Relaxed structures: Fm-3m SrO(100) on R-3m GaGeTe(0001)

8 cells of SrO(100) on 7 of GaGeTe(0001), with [01-1] along [10-10]; the film is strained by −2.6% and −3.6% in the plane and +1.8% along its normal. The learned potential PET-MAD placed the film on the substrate, for up to three pairs of terminations. DFT then relaxed up to 6 Å on each side of the interface, with the rest of the substrate held and the rest of the film rigid, and the same atoms of each slab alone.

The interface (28 Ga, 28 Ge, 56 O, 56 Sr and 28 Te atoms), relaxed in r2SCAN+rVV10:
196
Lattice="0 7.0215 0 -14.1885 -3.5107 0 0 0 53.76" pbc="T T F"
Te -14.181 -3.508 7.306
Te -12.154 0.002 7.306
Te -8.1 0.002 7.306
Te -4.046 0.002 7.306
Te -10.127 3.513 7.306
Te -6.073 3.513 7.306
Te -2.019 3.513 7.306
Ga -12.155 -2.338 8.562
Ga -14.182 1.173 8.562
Ga -10.128 1.173 8.562
Ga -6.074 1.173 8.562
Ga -2.021 1.173 8.562
Ga -8.101 4.684 8.562
Ga -4.047 4.684 8.562
Ge -12.161 -2.341 10.985
Ge -10.134 1.17 10.985
Ge -6.08 1.17 10.985
Ge -2.026 1.17 10.985
Ge -8.107 4.681 10.985
Ge -4.053 4.681 10.985
Ge 0.001 4.681 10.985
Ge -10.135 -1.17 11.798
Ge -6.081 -1.17 11.798
Ge -12.162 2.341 11.798
Ge -8.108 2.341 11.798
Ge -4.054 2.341 11.798
Ge 0 2.341 11.798
Ge -2.027 5.851 11.798
Ga -10.135 -1.17 14.222
Ga -6.081 -1.17 14.222
Ga -12.162 2.341 14.222
Ga -8.108 2.341 14.222
Ga -4.054 2.341 14.222
Ga 0 2.341 14.222
Ga -2.027 5.851 14.222
Te -12.162 0 15.482
Te -8.108 0 15.482
Te -4.054 0 15.482
Te 0 0 15.482
Te -10.135 3.511 15.482
Te -6.081 3.511 15.482
Te -2.027 3.511 15.482
Te -10.135 -1.17 19.048
Te -6.081 -1.17 19.048
Te -12.162 2.341 19.048
Te -8.108 2.341 19.048
Te -4.054 2.341 19.048
Te 0 2.341 19.048
Te -2.027 5.851 19.048
Ga -12.162 0 20.308
Ga -8.108 0 20.308
Ga -4.054 0 20.308
Ga 0 0 20.308
Ga -10.135 3.511 20.308
Ga -6.081 3.511 20.308
Ga -2.027 3.511 20.308
Ge -12.162 0 22.732
Ge -8.108 0 22.732
Ge -4.054 0 22.732
Ge 0 0 22.732
Ge -10.135 3.511 22.732
Ge -6.081 3.511 22.732
Ge -2.027 3.511 22.732
Ge -12.161 -2.339 23.532
Ge -10.134 1.17 23.532
Ge -6.08 1.172 23.534
Ge -2.026 1.172 23.535
Ge -8.107 4.68 23.531
Ge -4.053 4.679 23.53
Ge 0 4.679 23.53
Ga -12.175 -2.348 25.964
Ga -14.18 1.155 25.957
Ga -10.118 1.157 25.962
Ga -6.072 1.165 25.966
Ga -2.029 1.165 25.968
Ga -8.125 4.668 25.96
Ga -4.06 4.665 25.957
Te -10.143 -1.176 27.225
Te -6.087 -1.18 27.204
Te -12.155 2.332 27.209
Te -8.104 2.337 27.231
Te -4.052 2.341 27.244
Te -0.003 2.341 27.241
Te -2.026 5.838 27.202
Sr -12.735 -1.139 30.721
Sr -9.186 -1.139 30.735
Sr -5.639 -1.14 30.747
Sr -12.738 2.371 30.744
Sr -9.191 2.371 30.731
Sr -5.642 2.372 30.718
Sr -2.094 2.372 30.713
O -10.962 0.615 30.81
O -7.415 0.616 30.811
O -3.868 0.616 30.812
O -0.321 0.616 30.811
O -10.962 4.126 30.81
O -7.414 4.126 30.811
O -3.868 4.125 30.812
O -0.321 4.125 30.812
Sr -2.095 5.881 30.752
O -12.735 -1.139 33.303
O -9.188 -1.139 33.31
O -5.641 -1.139 33.316
Sr -10.962 0.615 33.334
Sr -7.415 0.617 33.334
Sr -3.868 0.619 33.335
Sr -0.321 0.619 33.335
O -12.736 2.371 33.314
O -9.189 2.371 33.308
O -5.642 2.371 33.303
O -2.094 2.371 33.301
Sr -10.962 4.128 33.334
Sr -7.415 4.125 33.334
Sr -3.868 4.124 33.335
Sr -0.321 4.124 33.335
O -2.094 5.882 33.318
Sr -12.736 -1.139 35.944
Sr -9.188 -1.139 35.944
Sr -5.641 -1.139 35.944
O -10.962 0.616 35.944
O -7.415 0.616 35.944
O -3.868 0.616 35.944
O -0.321 0.616 35.944
Sr -12.736 2.371 35.944
Sr -9.188 2.371 35.944
Sr -5.641 2.371 35.944
Sr -2.094 2.371 35.944
O -10.962 4.127 35.944
O -7.415 4.127 35.944
O -3.868 4.127 35.944
O -0.321 4.127 35.944
Sr -2.094 5.882 35.944
O -12.736 -1.139 38.566
O -9.188 -1.139 38.566
O -5.641 -1.139 38.566
Sr -10.962 0.616 38.566
Sr -7.415 0.616 38.566
Sr -3.868 0.616 38.566
Sr -0.321 0.616 38.566
O -12.736 2.371 38.566
O -9.188 2.371 38.566
O -5.641 2.371 38.566
O -2.094 2.371 38.566
Sr -10.962 4.127 38.566
Sr -7.415 4.127 38.566
Sr -3.868 4.127 38.566
Sr -0.321 4.127 38.566
O -2.094 5.882 38.566
Sr -12.736 -1.139 41.188
Sr -9.188 -1.139 41.188
Sr -5.641 -1.139 41.188
O -10.962 0.616 41.188
O -7.415 0.616 41.188
O -3.868 0.616 41.188
O -0.321 0.616 41.188
Sr -12.736 2.371 41.188
Sr -9.188 2.371 41.188
Sr -5.641 2.371 41.188
Sr -2.094 2.371 41.188
O -10.962 4.127 41.188
O -7.415 4.127 41.188
O -3.868 4.127 41.188
O -0.321 4.127 41.188
Sr -2.094 5.882 41.188
O -12.736 -1.138 43.802
O -9.188 -1.138 43.802
O -5.641 -1.137 43.802
Sr -10.962 0.617 43.81
Sr -7.415 0.617 43.81
Sr -3.868 0.617 43.81
Sr -0.321 0.617 43.81
O -12.736 2.373 43.802
O -9.188 2.373 43.802
O -5.641 2.373 43.802
O -2.094 2.373 43.802
Sr -10.962 4.128 43.81
Sr -7.415 4.128 43.81
Sr -3.868 4.128 43.81
Sr -0.321 4.128 43.81
O -2.094 5.884 43.802
O -10.962 0.613 46.326
O -7.415 0.613 46.326
O -3.868 0.613 46.326
O -0.321 0.613 46.326
O -10.962 4.124 46.326
O -7.415 4.124 46.326
O -3.868 4.124 46.326
O -0.321 4.124 46.326
Sr -12.735 -1.14 46.417
Sr -9.188 -1.14 46.417
Sr -5.641 -1.14 46.417
Sr -12.735 2.371 46.417
Sr -9.188 2.371 46.417
Sr -5.641 2.371 46.417
Sr -2.094 2.371 46.417
Sr -2.094 5.882 46.417

The strained slab of Fm-3m SrO(100) alone (56 O and 56 Sr atoms), relaxed in r2SCAN+rVV10:
112
Lattice="0 7.0215 0 -14.1885 -3.5107 0 0 0 28.8" pbc="T T F"
Sr -12.735 -1.138 6.574
Sr -9.187 -1.138 6.575
Sr -5.64 -1.138 6.575
O -10.961 0.617 6.644
O -7.414 0.617 6.643
O -3.867 0.617 6.643
O -0.32 0.617 6.643
Sr -12.734 2.373 6.575
Sr -9.188 2.373 6.575
Sr -5.64 2.373 6.573
Sr -2.093 2.373 6.575
O -10.961 4.128 6.644
O -7.414 4.128 6.643
O -3.867 4.128 6.643
O -0.32 4.128 6.643
Sr -2.093 5.884 6.574
O -12.735 -1.138 9.142
O -9.187 -1.138 9.141
O -5.64 -1.138 9.141
O -12.735 2.373 9.141
O -9.188 2.373 9.141
O -5.64 2.373 9.141
O -2.093 2.373 9.141
O -2.093 5.884 9.141
Sr -10.961 0.617 9.17
Sr -7.414 0.618 9.17
Sr -3.867 0.618 9.169
Sr -0.32 0.618 9.169
Sr -10.961 4.129 9.17
Sr -7.414 4.128 9.169
Sr -3.867 4.128 9.169
Sr -0.32 4.128 9.17
Sr -12.735 -1.138 11.78
Sr -9.187 -1.138 11.78
Sr -5.64 -1.138 11.78
O -10.961 0.618 11.78
O -7.414 0.618 11.78
O -3.867 0.618 11.78
O -0.32 0.618 11.78
Sr -12.735 2.373 11.78
Sr -9.187 2.373 11.78
Sr -5.64 2.373 11.78
Sr -2.093 2.373 11.78
O -10.961 4.128 11.78
O -7.414 4.128 11.78
O -3.867 4.128 11.78
O -0.32 4.128 11.78
Sr -2.093 5.884 11.78
O -12.735 -1.138 14.402
O -9.187 -1.138 14.402
O -5.64 -1.138 14.402
Sr -10.961 0.618 14.402
Sr -7.414 0.618 14.402
Sr -3.867 0.618 14.402
Sr -0.32 0.618 14.402
O -12.735 2.373 14.402
O -9.187 2.373 14.402
O -5.64 2.373 14.402
O -2.093 2.373 14.402
Sr -10.961 4.128 14.402
Sr -7.414 4.128 14.402
Sr -3.867 4.128 14.402
Sr -0.32 4.128 14.402
O -2.093 5.884 14.402
Sr -12.735 -1.138 17.023
Sr -9.187 -1.138 17.023
Sr -5.64 -1.138 17.023
O -10.961 0.618 17.023
O -7.414 0.618 17.023
O -3.867 0.618 17.023
O -0.32 0.618 17.023
Sr -12.735 2.373 17.023
Sr -9.187 2.373 17.023
Sr -5.64 2.373 17.023
Sr -2.093 2.373 17.023
O -10.961 4.128 17.023
O -7.414 4.128 17.023
O -3.867 4.128 17.023
O -0.32 4.128 17.023
Sr -2.093 5.884 17.023
O -12.735 -1.136 19.637
O -9.187 -1.136 19.637
O -5.64 -1.136 19.637
Sr -10.961 0.619 19.645
Sr -7.414 0.619 19.645
Sr -3.867 0.619 19.645
Sr -0.32 0.619 19.645
O -12.735 2.375 19.637
O -9.187 2.375 19.637
O -5.64 2.375 19.637
O -2.093 2.375 19.637
Sr -10.961 4.129 19.645
Sr -7.414 4.129 19.645
Sr -3.867 4.129 19.645
Sr -0.32 4.129 19.645
O -2.093 5.886 19.637
O -10.961 0.615 22.161
O -7.414 0.615 22.161
O -3.867 0.615 22.161
O -0.32 0.615 22.161
O -10.961 4.126 22.161
O -7.414 4.126 22.161
O -3.867 4.126 22.161
O -0.32 4.126 22.161
Sr -12.734 -1.138 22.252
Sr -9.187 -1.138 22.252
Sr -5.64 -1.138 22.252
Sr -12.734 2.372 22.252
Sr -9.187 2.372 22.252
Sr -5.64 2.372 22.252
Sr -2.092 2.372 22.252
Sr -2.092 5.883 22.252
